Relaxed crystal structures

In3TaO7 (C2221), relaxed in HSE06:
{"group": "C222_1", "cell": {"a": 10.262, "b": 7.417, "c": 7.204}, "sites": [["In", "4b", 0, 0.4529, 0.25], ["In", "8c", 0.2382, 0.2391, -0.008], ["Ta", "4b", 0, -0.0086, 0.25], ["O", "8c", 0.1252, 0.2071, 0.2706], ["O", "8c", 0.1349, 0.8201, 0.2896], ["O", "4a", 0.6263, 0, 0], ["O", "4a", 0.3558, 0, 0], ["O", "4a", 0.0622, 0, 0]]}

MgSn3O7 (P-1), relaxed in HSE06:
{"group": "P-1", "cell": {"a": 5.826, "b": 7.334, "c": 7.154, "alpha": 64.06, "beta": 102.91, "gamma": 108.05}, "sites": [["Sn", "2i", 0.2237, 0.0899, 0.134], ["Sn", "2i", 0.231, 0.5916, 0.1395], ["Sn", "2i", 0.6896, 0.2447, 0.4124], ["Mg", "2i", 0.7031, 0.7506, 0.389], ["O", "2i", 0.1027, 0.8528, 0.0235], ["O", "2i", 0.5813, 0.7368, 0.11], ["O", "2i", 0.8694, 0.4189, 0.1562], ["O", "2i", 0.3437, 0.308, 0.271], ["O", "2i", 0.5271, 0.9869, 0.3284], ["O", "2i", 0.05, 0.8822, 0.3915], ["O", "2i", 0.2878, 0.5614, 0.4448]]}

CdSn3O7 (P-1), relaxed in HSE06:
{"group": "P-1", "cell": {"a": 6.032, "b": 7.418, "c": 7.213, "alpha": 64.25, "beta": 103.23, "gamma": 107.98}, "sites": [["Sn", "2i", 0.2281, 0.0935, 0.1322], ["Sn", "2i", 0.2267, 0.596, 0.1338], ["Sn", "2i", 0.6796, 0.2468, 0.4073], ["Cd", "2i", 0.7248, 0.7648, 0.3868], ["O", "2i", 0.0933, 0.853, 0.0247], ["O", "2i", 0.5639, 0.7411, 0.0937], ["O", "2i", 0.8757, 0.4164, 0.1606], ["O", "2i", 0.3506, 0.3214, 0.256], ["O", "2i", 0.5214, 0.9981, 0.3241], ["O", "2i", 0.0843, 0.9034, 0.3985], ["O", "2i", 0.2778, 0.5726, 0.435]]}

CdGe3O7 (C2), relaxed in HSE06:
{"group": "C2", "cell": {"a": 6.752, "b": 8.286, "c": 4.715, "beta": 101.66}, "sites": [["Cd", "2a", 0, 0.716, 0], ["Ge", "2a", 0, 0.3214, 0], ["Ge", "4c", 0.2182, 0.9901, 0.4168], ["O", "2b", 0, 0.8997, 0.5], ["O", "4c", 0.3957, -0.0013, 0.7397], ["O", "4c", 0.1625, 0.1733, 0.2412], ["O", "4c", 0.2777, 0.8407, 0.1816]]}

ZnSn3O7 (P-1), relaxed in HSE06:
{"group": "P-1", "cell": {"a": 5.834, "b": 7.292, "c": 7.201, "alpha": 63.89, "beta": 102.89, "gamma": 107.27}, "sites": [["Sn", "2i", 0.229, 0.089, 0.1319], ["Sn", "2i", 0.2271, 0.5865, 0.1438], ["Sn", "2i", 0.6853, 0.249, 0.4116], ["Zn", "2i", 0.7228, 0.7622, 0.373], ["O", "2i", 0.0966, 0.8493, 0.0283], ["O", "2i", 0.5728, 0.7428, 0.1076], ["O", "2i", 0.8693, 0.4139, 0.1572], ["O", "2i", 0.352, 0.3136, 0.2553], ["O", "2i", 0.5278, 0.9802, 0.3336], ["O", "2i", 0.0599, 0.8917, 0.3915], ["O", "2i", 0.2706, 0.5476, 0.4499]]}

ZnSn3O7 (P-1), relaxed in HSEsol:
{"group": "P-1", "cell": {"a": 5.789, "b": 7.233, "c": 7.144, "alpha": 63.93, "beta": 102.77, "gamma": 107.16}, "sites": [["Sn", "2i", 0.2287, 0.0892, 0.1318], ["Sn", "2i", 0.2273, 0.5862, 0.1442], ["Sn", "2i", 0.6857, 0.249, 0.4114], ["Zn", "2i", 0.7222, 0.7623, 0.3736], ["O", "2i", 0.0976, 0.8496, 0.0278], ["O", "2i", 0.5738, 0.7415, 0.1086], ["O", "2i", 0.8688, 0.4147, 0.1565], ["O", "2i", 0.3513, 0.3128, 0.2569], ["O", "2i", 0.5281, 0.9798, 0.3333], ["O", "2i", 0.0589, 0.8919, 0.3917], ["O", "2i", 0.2704, 0.5467, 0.4506]]}

ZnSn3O7 (P2/m), relaxed in HSE06:
{"group": "P2/m", "cell": {"a": 16.033, "b": 3.208, "c": 10.786, "beta": 91.02}, "sites": [["Sn", "1a", 0, 0, 0], ["Sn", "2n", 0.0655, 0.5, 0.7089], ["Sn", "2m", 0.1287, 0, 0.4139], ["Sn", "2n", 0.3058, 0.5, 0.382], ["Sn", "2m", 0.3708, 0, 0.0887], ["Sn", "2n", 0.4332, 0.5, 0.7938], ["Sn", "1g", 0.5, 0, 0.5], ["Zn", "2n", 0.1742, 0.5, 0.098], ["Zn", "2m", 0.2604, 0, 0.691], ["O", "2n", 0.031, 0.5, 0.8866], ["O", "2m", 0.1428, 0, 0.7299], ["O", "2m", 0.0159, 0, 0.3314], ["O", "2n", 0.18, 0.5, 0.3121], ["O", "2n", 0.1002, 0.5, 0.5226], ["O", "2m", 0.1161, 0, 0.0726], ["O", "2m", 0.2551, 0, 0.4864], ["O", "2m", 0.3334, 0, 0.2754], ["O", "2n", 0.2923, 0.5, 0.0642], ["O", "2n", 0.4478, 0.5, 0.1326], ["O", "2m", 0.4067, 0, 0.9082], ["O", "2m", 0.4667, 0, 0.6807], ["O", "2n", 0.4196, 0.5, 0.4668], ["O", "2n", 0.3178, 0.5, 0.7222]]}
